Relaxed surfaces of Ni3Sc (Pmc21)

Miller indices refer to the conventional cell with roughly a = 4.8 Å, b = 8.3 Å, c = 7.8 Å. A slab's termination, or an adsorbate's site, needn't be the most stable one. Unless it was free, the lattice is the bulk crystal's, which may come from another functional.

A (010) slab (36 Ni and 12 Sc atoms, net moment 8.2 μB), relaxed in r2SCAN with the first 21 atoms held:
48
Lattice="4.7599 0 0 0 7.7668 0 0 0 30.3059" pbc="T T F"
Ni 0 3.487 11.738
Ni 2.38 1.943 11.782
Sc 0 0.63 11.922
Ni 1.176 5.834 12.417
Ni 3.584 5.834 12.417
Ni 2.38 7.739 13.118
Ni 2.38 3.855 13.174
Ni 1.176 1.951 13.876
Ni 3.584 1.951 13.876
Sc 0 4.513 14.37
Ni 2.38 5.827 14.511
Ni 0 7.371 14.554
Sc 2.38 0.378 15.752
Ni 0 1.909 15.922
Sc 2.38 3.383 15.938
Ni 1.188 5.804 16.571
Ni 3.572 5.804 16.571
Ni 0 3.855 17.301
Ni 0 7.739 17.293
Ni 1.188 1.92 18.023
Ni 3.572 1.92 18.023
Sc 2.38 0.364 7.545
Ni 0 1.919 7.627
Sc 2.38 3.498 7.592
Ni 1.232 5.784 8.402
Ni 3.528 5.784 8.402
Ni 0 7.737 8.929
Ni 0 3.846 8.974
Ni 1.206 1.912 9.666
Ni 3.554 1.912 9.666
Ni 0 5.803 10.402
Sc 2.38 7.252 10.38
Sc 2.38 4.24 10.539
Ni 0 5.777 18.69
Sc 2.38 7.235 18.652
Sc 2.38 4.241 18.875
Sc 0 0.682 20.108
Ni 2.38 1.954 20.088
Ni 0 3.503 20.084
Ni 1.18 5.818 20.748
Ni 3.58 5.818 20.748
Ni 2.38 7.738 21.503
Ni 2.38 3.829 21.572
Ni 1.148 1.881 22.118
Ni 3.612 1.881 22.118
Ni 0 7.275 22.392
Sc 0 4.357 22.643
Ni 2.38 5.882 22.787

A (110) slab (54 Ni and 18 Sc atoms, net moment 12.9 μB), relaxed in r2SCAN:
72
Lattice="7.7668 0 0 0 9.5693 0 0 0 26.0704" pbc="T T F"
Sc 7.414 2.367 7.537
Ni 5.86 4.821 7.505
Sc 4.509 7.166 7.493
Ni 5.859 9.527 7.532
Sc 4.213 2.387 7.672
Ni 7.287 7.215 7.947
Ni 1.879 6.037 8.26
Ni 1.875 8.328 8.292
Ni 1.921 1.261 8.399
Ni 1.941 3.553 8.368
Ni 3.856 4.833 8.805
Ni 7.746 4.775 8.828
Ni 3.849 9.523 8.827
Ni 7.751 9.559 8.867
Ni 5.806 1.206 9.536
Ni 5.824 3.546 9.492
Ni 5.811 5.983 9.561
Ni 5.806 8.366 9.583
Ni 3.5 2.409 10.238
Ni 1.931 0.004 10.331
Ni 1.992 4.829 10.33
Sc 0.391 7.011 10.324
Sc 3.365 7.192 10.277
Sc 0.608 2.557 10.408
Sc 4.526 4.659 11.548
Ni 5.832 2.395 11.594
Ni 5.795 7.168 11.628
Sc 7.263 0.008 11.662
Sc 4.26 0.165 11.698
Ni 7.375 4.804 11.719
Ni 1.934 1.22 12.38
Ni 1.944 3.65 12.377
Ni 1.909 5.997 12.384
Ni 1.919 8.421 12.396
Ni 3.851 2.44 13.035
Ni 7.734 2.394 13.036
Ni 3.851 7.2 13.019
Ni 7.735 7.203 13.051
Ni 5.828 1.184 13.693
Ni 5.817 3.614 13.69
Ni 5.803 5.982 13.675
Ni 5.792 8.406 13.687
Ni 3.492 0.03 14.351
Sc 0.377 4.669 14.373
Sc 3.38 4.826 14.409
Ni 1.911 7.235 14.442
Sc 0.642 0.175 14.522
Ni 1.949 2.439 14.476
Ni 5.875 0.005 15.741
Sc 4.492 2.277 15.663
Ni 5.815 4.83 15.739
Sc 4.275 7.392 15.746
Ni 7.384 2.425 15.833
Sc 7.248 7.211 15.793
Ni 1.923 3.628 16.534
Ni 1.923 6.038 16.487
Ni 1.927 8.42 16.509
Ni 1.94 1.288 16.578
Ni 3.862 0.059 17.243
Ni 3.867 4.845 17.204
Ni 7.733 4.88 17.244
Ni 7.74 0.001 17.266
Ni 5.824 1.281 17.703
Ni 5.805 3.573 17.672
Ni 5.759 6.075 17.778
Ni 5.762 8.367 17.81
Ni 3.403 7.188 18.124
Sc 0.329 2.447 18.399
Sc 3.531 2.467 18.533
Ni 1.975 4.876 18.539
Ni 1.976 0.013 18.566
Sc 0.625 7.237 18.578

A (001) slab (36 Ni and 12 Sc atoms, net moment 9.2 μB), relaxed in r2SCAN with the first 22 atoms held:
48
Lattice="4.7599 0 0 0 8.3015 0 0 0 30.3292" pbc="T T F"
Ni 2.38 4.123 11.702
Ni 0 8.298 11.701
Sc 2.38 6.756 12.108
Sc 0 2.927 12.36
Ni 1.188 0.726 13.65
Ni 3.572 0.726 13.65
Ni 0 6.926 13.639
Ni 2.38 2.786 13.673
Ni 1.176 4.88 13.68
Ni 3.584 4.88 13.68
Sc 2.38 6.943 15.112
Ni 0 2.743 15.217
Ni 0 0.004 15.585
Ni 2.38 4.179 15.585
Sc 2.38 1.545 15.991
Sc 0 5.375 16.243
Ni 0 1.375 17.522
Ni 1.188 7.575 17.533
Ni 3.572 7.575 17.533
Ni 1.176 3.421 17.564
Ni 3.584 3.421 17.564
Ni 2.38 5.515 17.556
Ni 0 0.23 7.834
Ni 0 2.77 7.839
Ni 2.38 3.858 7.842
Sc 2.38 1.298 8.18
Sc 0 5.536 8.503
Ni 0 1.397 9.807
Ni 1.17 3.453 9.828
Ni 3.59 3.453 9.828
Ni 2.38 5.527 9.762
Ni 1.193 7.586 9.764
Ni 3.567 7.586 9.764
Sc 2.38 1.371 11.237
Ni 0 5.54 11.325
Sc 2.38 1.372 19.017
Ni 0 5.584 19.017
Ni 2.38 4.126 19.493
Ni 0 8.29 19.478
Sc 2.38 6.761 19.827
Sc 0 2.955 20.131
Ni 1.221 0.661 21.369
Ni 3.539 0.661 21.369
Ni 2.38 2.758 21.386
Ni 1.201 4.958 21.388
Ni 3.559 4.958 21.388
Ni 0 6.939 21.43
Sc 2.38 6.988 22.73

A (011) slab (36 Ni and 12 Sc atoms, net moment 9.1 μB), relaxed in r2SCAN with the first 18 atoms held:
48
Lattice="4.7599 0 0 0 11.3683 0 0 0 26.0573" pbc="T T F"
Sc 0 5.221 10.909
Sc 2.38 3.303 11.155
Ni 1.188 0.782 11.511
Ni 3.572 0.782 11.511
Ni 2.38 6.016 11.964
Sc 0 9.661 12.073
Ni 0 2.631 12.431
Ni 2.38 8.339 12.409
Ni 2.38 10.662 12.936
Ni 0 7.038 13.122
Ni 1.188 4.495 13.355
Ni 3.572 4.495 13.355
Sc 2.38 1.783 13.781
Ni 0 0.38 14.033
Ni 1.176 9.137 14.372
Ni 3.584 9.137 14.372
Sc 2.38 6.693 14.505
Ni 0 2.953 14.782
Ni 1.217 10.601 7.767
Ni 3.543 10.601 7.767
Ni 0 1.581 7.875
Sc 2.38 7.776 8.093
Ni 1.166 3.878 8.709
Ni 3.594 3.878 8.709
Ni 0 6.33 8.723
Sc 2.38 1.391 8.831
Ni 0 8.948 8.981
Ni 2.38 5.686 9.504
Ni 0 11.282 9.633
Ni 0 2.346 10.087
Sc 2.38 10.008 10.135
Ni 1.183 7.574 10.517
Ni 3.577 7.574 10.517
Ni 0 5.278 15.283
Ni 2.38 10.907 15.312
Ni 0 7.62 15.713
Sc 2.38 3.984 15.857
Ni 1.19 1.473 16.173
Ni 3.57 1.473 16.173
Sc 0 10.512 16.519
Sc 2.38 8.566 16.975
Ni 1.2 6.141 17.141
Ni 3.56 6.141 17.141
Ni 2.38 11.307 17.605
Sc 0 3.575 17.708
Ni 0 8.177 17.935
Ni 2.38 2.31 17.996
Ni 2.38 4.549 18.381

A (100) slab (54 Ni and 18 Sc atoms, net moment 12.9 μB), relaxed in r2SCAN with the first 24 atoms held:
72
Lattice="7.7668 0 0 0 8.3015 0 0 0 28.004" pbc="T T F"
Ni 3.855 0.004 12.21
Ni 5.793 1.375 12.21
Ni 3.487 2.743 12.21
Sc 0.63 2.927 12.21
Sc 4.513 5.375 12.21
Ni 7.371 5.559 12.21
Ni 1.909 6.926 12.21
Ni 7.739 8.298 12.21
Ni 1.92 0.726 13.398
Ni 5.834 3.421 13.386
Ni 1.951 4.88 13.386
Ni 5.804 7.575 13.398
Sc 7.266 1.359 14.59
Sc 4.262 1.545 14.59
Ni 1.943 2.786 14.59
Ni 7.739 4.123 14.59
Ni 3.855 4.179 14.59
Ni 5.827 5.515 14.59
Sc 0.378 6.756 14.59
Sc 3.383 6.943 14.59
Ni 1.92 0.726 15.782
Ni 5.834 3.421 15.794
Ni 1.951 4.88 15.794
Ni 5.804 7.575 15.782
Sc 0.605 2.966 7.467
Sc 4.489 5.336 7.467
Ni 3.789 0.068 7.622
Ni 5.756 1.381 7.612
Ni 1.873 6.92 7.612
Ni 7.672 8.234 7.622
Ni 3.521 2.636 7.881
Ni 7.404 5.666 7.881
Ni 1.842 0.79 8.542
Ni 5.861 3.476 8.519
Ni 1.977 4.826 8.519
Ni 5.725 7.512 8.542
Sc 7.255 1.385 9.822
Ni 1.927 2.788 9.799
Ni 7.744 4.125 9.817
Ni 3.86 4.176 9.817
Ni 5.81 5.514 9.799
Sc 3.372 6.917 9.822
Sc 4.28 1.504 9.948
Sc 0.397 6.797 9.948
Ni 1.911 0.726 10.996
Ni 5.842 3.43 11.02
Ni 1.958 4.872 11.02
Ni 5.795 7.575 10.996
Ni 7.736 0.011 16.97
Ni 5.806 1.39 16.974
Ni 3.487 2.748 16.956
Sc 0.634 2.904 16.96
Sc 4.518 5.398 16.96
Ni 7.371 5.554 16.956
Ni 1.922 6.912 16.974
Ni 3.852 8.291 16.97
Ni 5.857 3.442 18.144
Ni 1.973 4.859 18.144
Ni 1.919 0.686 18.161
Ni 5.803 7.616 18.161
Sc 4.278 1.532 19.259
Ni 1.938 2.733 19.3
Ni 7.756 4.14 19.313
Ni 3.872 4.162 19.313
Ni 5.822 5.569 19.3
Sc 0.395 6.769 19.259
Sc 7.339 1.485 19.489
Sc 3.455 6.817 19.489
Ni 1.938 0.422 20.421
Ni 5.822 7.88 20.421
Ni 5.802 3.413 20.457
Ni 1.919 4.888 20.457

A (012) slab (54 Ni and 18 Sc atoms, net moment 14.7 μB), relaxed in r2SCAN with the first 27 atoms held:
72
Lattice="4.7599 0 0 0 18.3299 0 0 0 25.2577" pbc="T T F"
Sc 2.38 6.077 10.773
Ni 1.176 11.445 10.968
Ni 3.584 11.445 10.968
Ni 2.38 1.702 11.23
Ni 0 14.032 11.454
Sc 2.38 15.445 11.648
Ni 0 9.574 11.797
Ni 1.188 18.156 12.082
Ni 3.572 18.156 12.082
Ni 2.38 3.773 12.372
Ni 2.38 12.887 12.396
Sc 0 5.135 12.461
Ni 0 2.316 12.647
Ni 1.188 7.675 12.697
Ni 3.572 7.675 12.697
Ni 0 16.248 12.962
Sc 2.38 10.184 13.139
Sc 0 12.083 13.498
Ni 2.38 5.819 13.591
Sc 2.38 1.56 13.856
Ni 1.176 14.412 13.867
Ni 3.584 14.412 13.867
Ni 0 9.15 14.144
Ni 0 18.322 14.141
Sc 2.38 16.887 14.29
Ni 1.176 3.925 14.485
Ni 3.584 3.925 14.485
Ni 1.161 0.819 7.638
Ni 3.598 0.819 7.638
Ni 2.38 9.211 7.877
Sc 2.38 4.704 8.104
Ni 0 3.03 8.339
Ni 0 17.169 8.365
Ni 1.202 7.345 8.62
Ni 3.558 7.345 8.62
Ni 2.38 2.283 8.847
Ni 2.38 11.18 8.913
Sc 0 12.654 8.935
Ni 0 9.825 9.214
Ni 0 5.411 9.331
Ni 1.183 15.187 9.273
Ni 3.577 15.187 9.273
Sc 2.38 17.626 9.388
Ni 2.38 13.315 10.036
Sc 0 1.178 10.077
Ni 1.176 3.649 10.384
Ni 3.584 3.649 10.384
Sc 2.38 9.048 10.373
Ni 0 7.476 10.619
Ni 0 16.635 10.642
Ni 2.38 12.514 14.741
Ni 0 6.561 14.85
Sc 2.38 7.951 15.154
Ni 0 2.064 15.275
Ni 1.208 10.651 15.62
Ni 3.552 10.651 15.62
Ni 0 12.998 15.928
Ni 2.38 14.576 15.904
Ni 2.38 5.325 15.983
Sc 0 15.787 16.038
Ni 1.205 0.201 16.167
Ni 3.555 0.201 16.167
Ni 0 8.819 16.549
Sc 2.38 2.572 16.747
Sc 0 4.619 16.847
Ni 2.38 16.646 16.893
Ni 1.203 6.963 17.209
Ni 3.557 6.963 17.209
Sc 2.38 12.6 17.328
Ni 0 1.932 17.53
Ni 0 11.044 17.569
Sc 2.38 9.408 17.804

A (101) slab (54 Ni and 18 Sc atoms, net moment 13.6 μB), relaxed in r2SCAN with the first 24 atoms held:
72
Lattice="8.3015 0 0 0 9.1094 0 0 0 26.3231" pbc="T T F"
Sc 6.943 4.982 11.508
Ni 5.559 0.338 11.563
Ni 8.298 0.024 11.755
Ni 3.421 2.262 11.763
Ni 7.575 2.295 11.757
Ni 4.179 4.579 11.755
Ni 4.88 6.832 11.787
Ni 0.726 6.851 11.76
Sc 1.545 4.232 11.968
Sc 2.927 8.572 12.099
Ni 5.515 2.898 12.786
Ni 6.926 7.481 12.768
Sc 1.359 1.67 13.538
Ni 2.743 6.136 13.592
Ni 4.123 1.267 13.785
Ni 3.421 3.521 13.816
Ni 7.575 3.54 13.79
Ni 0.004 5.822 13.785
Ni 0.726 8.093 13.786
Ni 4.88 8.061 13.792
Sc 6.756 0.921 13.997
Sc 5.375 5.261 14.128
Ni 1.375 4.17 14.797
Ni 2.786 8.696 14.815
Sc 6.829 2.598 7.415
Ni 0.726 4.327 7.749
Ni 3.421 8.885 7.72
Ni 7.702 8.913 7.748
Ni 4.187 2.135 7.831
Ni 0.03 6.705 7.778
Ni 4.817 4.3 7.86
Ni 5.563 6.973 7.886
Sc 1.583 1.91 8.002
Sc 2.857 5.978 8.034
Ni 5.567 0.38 8.583
Ni 6.918 5.011 8.638
Sc 1.409 8.313 9.434
Ni 2.77 3.67 9.562
Ni 7.583 1.079 9.68
Ni 8.27 3.334 9.703
Ni 0.717 5.594 9.742
Ni 4.152 7.872 9.687
Ni 3.449 0.995 9.765
Ni 4.895 5.567 9.76
Sc 6.815 7.58 10.002
Sc 5.39 2.761 10.095
Ni 1.381 1.686 10.735
Ni 2.785 6.21 10.736
Ni 5.581 2.865 15.611
Sc 6.941 7.461 15.577
Ni 4.882 0.212 15.823
Ni 0.708 0.252 15.768
Ni 0.009 2.536 15.849
Ni 3.435 4.77 15.832
Ni 4.218 7.084 15.844
Ni 7.577 4.763 15.855
Sc 1.538 6.682 16.006
Sc 2.901 2 16.103
Ni 6.905 0.847 16.835
Ni 5.555 5.39 16.923
Ni 2.739 8.678 17.446
Ni 8.292 8.294 17.741
Ni 4.786 1.439 17.767
Ni 0.742 1.46 17.801
Ni 4.066 3.722 17.82
Sc 1.43 4.173 17.762
Ni 7.671 6.049 17.794
Ni 3.433 6.079 17.826
Sc 6.68 3.173 17.98
Sc 5.341 7.948 18.145
Ni 1.45 6.789 18.63
Ni 2.768 1.968 18.676

A (021) slab (54 Ni and 18 Sc atoms, net moment 13.8 μB), relaxed in r2SCAN with the first 26 atoms held:
72
Lattice="4.7599 0 0 0 17.6128 0 0 0 25.4801" pbc="T T F"
Sc 2.38 11.825 10.709
Sc 0 3.089 11.111
Sc 0 16.123 11.439
Ni 2.38 4.314 11.606
Sc 2.38 6.943 11.604
Ni 0 13.095 11.58
Ni 2.38 1.945 11.855
Ni 0 10.74 11.876
Ni 0 8.374 12.175
Ni 2.38 17.215 12.182
Ni 0 5.696 12.295
Sc 2.38 14.387 12.289
Ni 0 0.943 12.948
Sc 2.38 9.681 12.856
Ni 1.188 12.114 13.439
Ni 3.572 12.114 13.439
Ni 1.176 3.333 13.456
Ni 3.584 3.333 13.456
Ni 2.38 5.343 13.735
Ni 0 14.161 13.714
Ni 1.176 7.446 14
Ni 3.584 7.446 14
Ni 1.188 16.224 13.988
Ni 3.572 16.224 13.988
Sc 2.38 1.062 14.369
Sc 0 9.939 14.772
Sc 0 13.752 7.536
Sc 2.38 17.54 7.943
Ni 0 6.235 7.984
Sc 0 9.587 8.004
Ni 2.38 15.057 8.018
Ni 2.38 12.615 8.21
Ni 0 3.795 8.44
Ni 0 1.495 8.498
Ni 2.38 10.353 8.5
Sc 2.38 7.346 8.561
Ni 0 16.342 8.802
Sc 2.38 2.964 9.095
Ni 0 11.793 9.402
Ni 1.174 5.302 9.849
Ni 3.586 5.302 9.849
Ni 1.175 14.087 9.796
Ni 3.585 14.087 9.796
Ni 0 7.376 9.984
Ni 2.38 16.111 10.09
Ni 1.187 0.605 10.295
Ni 3.573 0.605 10.295
Ni 1.208 9.384 10.326
Ni 3.552 9.384 10.326
Sc 0 5.339 15.08
Ni 0 2.36 15.217
Sc 2.38 13.821 15.248
Ni 2.38 11.157 15.27
Ni 2.38 8.797 15.523
Ni 0 17.583 15.543
Ni 2.38 6.487 15.807
Ni 0 15.22 15.84
Ni 0 12.437 16.05
Sc 2.38 3.646 16.137
Ni 0 7.768 16.545
Sc 2.38 16.513 16.677
Ni 1.22 1.402 16.968
Ni 3.54 1.402 16.968
Ni 1.146 10.153 17.076
Ni 3.614 10.153 17.076
Ni 0 3.499 17.292
Ni 2.38 12.177 17.299
Ni 1.161 5.581 17.538
Ni 3.599 5.581 17.538
Ni 1.178 14.15 17.529
Ni 3.582 14.15 17.529
Sc 2.38 7.989 17.948

A (121) slab (72 Ni and 24 Sc atoms, net moment 17.9 μB), relaxed in r2SCAN with the first 34 atoms held:
96
Lattice="9.1094 0 0 -4.135 11.6103 0 0 0 26.5009" pbc="T T F"
Ni 2.463 2.845 11.285
Ni 0.396 8.673 11.307
Ni 0.804 4.542 11.522
Ni -1.162 6.362 11.616
Sc 1.566 0.175 11.81
Ni 4.745 3.363 11.799
Ni -1.857 9.152 11.82
Ni 4.637 9.794 12.134
Ni 8.056 0.906 12.234
Ni 1.454 6.69 12.251
Sc 7.365 3.804 12.52
Ni 5.388 5.538 12.521
Ni 5.774 1.432 12.741
Ni 3.707 7.214 12.719
Ni 2.077 8.908 12.978
Sc -0.007 10.822 13.063
Ni 3.504 1.947 13.247
Ni 6.023 7.751 13.254
Sc 0.817 2.573 13.512
Sc 3.024 4.7 13.58
Ni 0.225 5.289 13.685
Ni 2.68 11.1 13.683
Sc -0.287 7.869 13.84
Ni -2.507 9.93 13.952
Ni 9.085 0.007 14.187
Ni 7.018 5.836 14.209
Ni 7.426 1.704 14.424
Ni 5.461 3.524 14.518
Ni 2.258 0.526 14.701
Ni 4.765 6.315 14.722
Sc 4.053 8.948 14.712
Ni 2.149 6.957 15.036
Ni 1.434 9.679 15.136
Ni -1.033 3.853 15.153
Ni 6.167 1.859 7.632
Sc 5.646 8.293 7.801
Sc -1.107 10.634 7.912
Ni -3.748 11.052 7.968
Sc -0.113 2.086 8.148
Ni 2.65 5.218 8.093
Ni 6.544 4.023 8.232
Ni 2.915 11.467 8.384
Ni 4.888 5.729 8.474
Ni 3.271 7.391 8.7
Sc 3.949 2.931 8.827
Ni 4.84 0.37 8.91
Ni -1.983 6.295 9.037
Ni 1.39 9.392 9.086
Ni 1.46 3.728 9.338
Ni 3.943 9.556 9.286
Ni 2.094 1.014 9.384
Sc 0.645 6.61 9.486
Ni -1.183 8.45 9.481
Ni -0.85 4.306 9.811
Ni -2.902 10.037 9.837
Ni 8.699 0.177 10.059
Sc 6.612 2.081 10.12
Ni 5.983 4.778 10.377
Ni -0.563 10.603 10.37
Sc 3.263 5.415 10.607
Sc 5.495 7.55 10.701
Ni 0.175 2.346 10.787
Ni 2.707 8.146 10.796
Ni 4.122 1.178 11.033
Sc 2.256 10.761 11.021
Sc 4.949 0.972 15.405
Ni 2.92 2.702 15.455
Ni 1.212 4.387 15.644
Ni -0.835 10.218 15.628
Ni -0.395 6.08 15.868
Sc -2.489 8.001 15.98
Ni 3.482 4.911 16.216
Ni -3.1 10.699 16.171
Sc 0.57 1.824 16.442
Ni 6.819 2.453 16.557
Sc 6.227 5.06 16.613
Ni 0.148 8.284 16.643
Sc 3.313 11.278 16.733
Ni 4.105 7.089 16.822
Ni 3.049 0.665 17.149
Ni 2.466 8.789 17.085
Ni 4.465 3.014 17.263
Ni 0.807 10.571 17.294
Ni -0.45 4.097 17.569
Sc 1.535 6.24 17.644
Ni 4.862 9.247 17.632
Ni 2.163 3.554 17.668
Ni -1.223 6.721 17.947
Ni 5.577 1.112 18.032
Sc -1.469 9.752 18.216
Ni -3.658 11.564 18.23
Ni 8.013 1.744 18.404
Ni 5.735 7.17 18.476
Ni 6.452 3.559 18.588
Sc 4.163 5.04 18.864
Ni 3.472 7.616 18.934

A (111) slab (54 Ni and 18 Sc atoms, net moment 12.4 μB), relaxed in r2SCAN with the first 28 atoms held:
72
Lattice="9.1094 0 0 2.4872 9.2405 0 0 0 25.8376" pbc="T T F"
Sc 4.053 8.656 10.922
Ni 8.056 0.243 11.096
Ni 9.334 4.859 11.096
Sc 3.024 4.267 11.181
Ni 5.774 0.901 11.412
Ni 7.018 5.543 11.422
Ni 3.504 1.549 11.73
Sc 0.817 2.227 11.785
Ni 4.765 6.16 11.759
Ni 2.149 6.867 11.856
Ni 5.461 3.446 12.442
Sc 6.615 8.135 12.414
Ni 7.426 1.688 12.923
Ni 8.076 3.957 12.941
Ni 8.699 6.291 12.935
Ni 9.302 8.594 12.916
Ni 9.085 0.003 13.231
Ni 10.329 4.601 13.221
Ni 4.115 7.567 13.538
Ni 2.258 0.656 13.556
Ni 2.901 2.948 13.559
Ni 3.536 5.279 13.56
Sc 4.877 1.301 14.102
Sc 6.335 5.575 14.079
Sc 10.676 6.874 14.568
Ni 6.847 3.077 14.742
Ni 8.056 7.701 14.742
Sc 9.647 2.485 14.827
Ni 2.892 6.663 7.506
Sc 5.662 6.002 7.626
Ni 9.465 7.168 7.899
Ni 8.081 2.843 8.084
Ni 5.935 3.494 8.131
Sc 3.207 3.98 8.135
Ni 7.327 7.826 8.234
Sc 6.546 0.691 8.535
Ni 4.632 8.479 8.521
Ni 8.01 5.278 8.985
Ni 9.283 1.161 9.239
Ni 11.183 8.135 9.183
Ni 9.942 3.455 9.324
Ni 10.606 5.698 9.274
Ni 2.422 1.741 9.569
Ni 3.705 6.39 9.583
Ni 4.122 0.115 9.859
Ni 4.711 2.447 9.877
Ni 5.358 4.733 9.951
Ni 6.039 7.058 9.96
Sc 7.321 3.027 10.479
Sc 8.86 7.418 10.452
Ni 5.797 8.359 15.041
Ni 4.532 3.76 15.083
Ni 2.272 4.371 15.393
Ni 3.525 9.003 15.381
Ni 8.728 5.083 15.47
Sc 7.462 0.45 15.696
Ni 2.939 1.656 15.968
Sc 4.099 6.369 16.043
Ni 7.458 9.176 16.519
Ni 5.542 2.166 16.551
Ni 6.198 4.52 16.634
Ni 6.805 6.822 16.607
Ni 7.89 2.825 16.839
Ni 9.149 7.407 16.801
Ni 0.513 1.194 17.138
Ni 1.683 5.776 17.141
Ni 2.334 8.049 17.143
Ni 1.029 3.471 17.155
Sc 3.647 3.633 17.562
Sc 5.145 8.883 17.57
Sc 8.343 5.201 17.972
Ni 5.17 6.044 18.124

A (102) slab (72 Ni and 24 Sc atoms, net moment 18 μB), relaxed in r2SCAN with the first 32 atoms held:
96
Lattice="8.3015 0 0 0 12.2862 0 0 0 26.9048" pbc="T T F"
Sc 6.756 1.605 11.489
Sc 1.545 7.748 11.489
Ni 3.421 5.821 11.946
Ni 7.575 5.85 11.93
Ni 0.726 11.993 11.93
Ni 4.88 11.964 11.946
Ni 5.559 3.939 12.393
Ni 2.743 10.082 12.393
Ni 2.786 0.616 12.701
Ni 8.298 3.706 12.678
Ni 5.515 6.759 12.701
Ni 0.004 9.849 12.678
Sc 2.927 3.29 13.188
Sc 5.375 9.433 13.188
Ni 0.726 1.554 13.437
Ni 7.575 7.697 13.437
Ni 4.88 1.544 13.468
Ni 3.421 7.687 13.468
Sc 1.359 5.849 13.816
Sc 6.943 11.992 13.816
Ni 6.926 2.481 14.179
Ni 4.123 5.55 14.183
Ni 1.375 8.624 14.179
Ni 4.179 11.693 14.183
Sc 6.756 5.293 14.498
Sc 1.545 11.436 14.498
Ni 0.726 3.395 14.939
Ni 7.575 9.538 14.939
Ni 4.88 3.366 14.955
Ni 3.421 9.509 14.955
Ni 2.743 1.484 15.402
Ni 5.559 7.627 15.402
Ni 3.57 0.234 7.741
Ni 4.732 6.377 7.741
Sc 6.661 4.471 7.826
Sc 1.641 10.614 7.826
Ni 1.489 1.135 8.319
Ni 4.136 4.326 8.297
Ni 6.813 7.278 8.319
Ni 4.166 10.469 8.297
Sc 1.592 4.229 8.555
Sc 6.71 10.373 8.555
Ni 7.736 2.162 8.913
Ni 0.566 8.305 8.913
Ni 3.465 2.153 8.962
Ni 4.837 8.296 8.962
Ni 0.062 6.107 9.544
Ni 8.239 12.25 9.544
Ni 5.471 0.272 9.567
Ni 5.579 3.004 9.643
Ni 2.831 6.415 9.567
Ni 2.722 9.147 9.643
Sc 5.422 5.731 10.234
Sc 2.879 11.874 10.234
Ni 7.61 4.004 10.375
Ni 0.692 10.147 10.375
Ni 3.45 3.975 10.511
Ni 4.852 10.118 10.511
Sc 1.37 2.183 10.787
Sc 6.932 8.326 10.787
Ni 4.135 1.857 11.192
Ni 1.383 4.942 11.171
Ni 4.167 8 11.192
Ni 6.919 11.085 11.171
Ni 0.015 1.277 15.709
Ni 2.772 4.271 15.716
Ni 8.287 7.42 15.709
Ni 5.53 10.414 15.716
Sc 5.373 0.905 16.093
Sc 2.929 7.048 16.093
Ni 4.89 5.247 16.449
Ni 0.725 5.255 16.396
Ni 3.411 11.39 16.449
Ni 7.576 11.398 16.396
Sc 6.973 3.412 16.835
Sc 1.328 9.555 16.835
Ni 1.373 0.018 17.229
Ni 6.928 6.161 17.229
Ni 4.15 3.178 17.304
Ni 4.152 9.322 17.304
Sc 1.571 2.712 17.67
Sc 6.731 8.855 17.67
Ni 3.528 0.934 17.864
Ni 4.773 7.077 17.864
Ni 7.535 0.92 17.95
Ni 2.683 5.345 17.989
Ni 0.767 7.063 17.95
Ni 5.619 11.488 17.989
Ni 5.521 1.819 18.611
Ni 0.091 4.872 18.613
Ni 2.78 7.962 18.611
Ni 8.21 11.015 18.613
Sc 5.284 4.765 18.983
Sc 3.018 10.908 18.983
Ni 7.482 2.911 19.246
Ni 0.82 9.054 19.246

A (120) slab (72 Ni and 24 Sc atoms, net moment 16.8 μB), relaxed in r2SCAN with the first 42 atoms held:
96
Lattice="7.7668 0 0 0 12.631 0 0 0 28.5186" pbc="T T F"
Ni 1.92 3.169 11.683
Ni 1.951 9.496 11.678
Ni 3.855 8.128 11.941
Ni 7.739 8.091 11.898
Ni 5.804 0.418 12.156
Ni 5.834 6.722 12.161
Ni 3.487 5.39 12.422
Ni 1.909 11.727 12.447
Sc 0.63 5.511 12.561
Sc 7.266 2.687 12.944
Ni 5.827 9.006 12.948
Sc 4.262 2.809 13.084
Ni 1.92 1.373 13.25
Ni 1.951 7.681 13.261
Ni 3.855 0.003 13.487
Ni 7.739 12.628 13.481
Ni 5.834 4.95 13.707
Ni 5.804 11.258 13.717
Sc 0.378 9.822 13.883
Ni 1.943 3.625 14.02
Sc 3.383 9.944 14.024
Sc 4.513 7.12 14.406
Ni 5.793 0.904 14.52
Ni 7.371 7.241 14.545
Ni 1.951 5.909 14.806
Ni 1.92 12.213 14.812
Ni 7.739 4.503 15.027
Ni 3.855 4.54 15.069
Ni 5.834 3.135 15.29
Ni 5.804 9.462 15.284
Ni 3.487 1.802 15.551
Ni 1.909 8.14 15.576
Sc 0.63 1.924 15.69
Ni 5.827 5.419 16.076
Sc 7.266 11.73 16.072
Sc 4.262 11.853 16.213
Ni 1.951 4.094 16.389
Ni 1.92 10.416 16.379
Ni 3.855 9.046 16.615
Ni 7.739 9.041 16.609
Ni 5.834 1.362 16.835
Ni 5.804 7.671 16.846
Ni 5.899 12.378 7.622
Ni 2.023 10.734 7.942
Sc 4.488 1.826 8.257
Ni 1.93 0.483 8.611
Ni 7.282 1.687 8.684
Ni 0.024 11.724 8.809
Ni 3.908 11.752 8.794
Ni 5.839 3.961 9.051
Ni 5.808 10.341 9.098
Ni 1.872 2.645 9.36
Sc 0.537 9.205 9.503
Ni 3.466 9.254 9.632
Sc 7.31 6.148 9.831
Sc 4.164 6.338 9.922
Ni 5.854 12.608 9.86
Ni 2.017 11.288 10.159
Ni 3.839 3.598 10.284
Ni 7.739 3.572 10.326
Ni 1.909 4.991 10.287
Ni 5.817 8.433 10.457
Ni 5.784 2.228 10.629
Ni 1.925 7.271 10.788
Sc 0.42 0.745 10.865
Sc 3.378 0.903 10.895
Sc 4.596 10.732 11.347
Ni 5.779 4.519 11.366
Ni 7.393 10.839 11.433
Sc 0.374 6.213 16.987
Ni 1.931 0.037 17.144
Sc 3.365 6.378 17.131
Sc 4.47 3.528 17.492
Ni 7.347 3.603 17.642
Ni 5.814 9.9 17.792
Ni 1.955 2.29 17.956
Ni 1.905 8.706 18.026
Ni 7.732 0.888 18.213
Ni 3.863 0.898 18.267
Ni 5.759 5.915 18.377
Ni 3.448 10.883 18.352
Ni 5.781 12.137 18.394
Ni 1.929 4.497 18.671
Sc 0.728 10.981 18.759
Ni 5.805 1.9 19.098
Sc 7.269 8.02 19.212
Ni 1.877 6.77 19.306
Sc 4.158 8.35 19.31
Ni 1.969 0.532 19.5
Ni 7.704 5.408 19.652
Ni 3.825 5.452 19.707
Ni 5.752 4.071 19.794
Sc 0.314 2.762 20.085
Sc 3.494 2.772 20.284
Ni 5.756 6.412 20.604
Ni 1.872 4.844 20.906
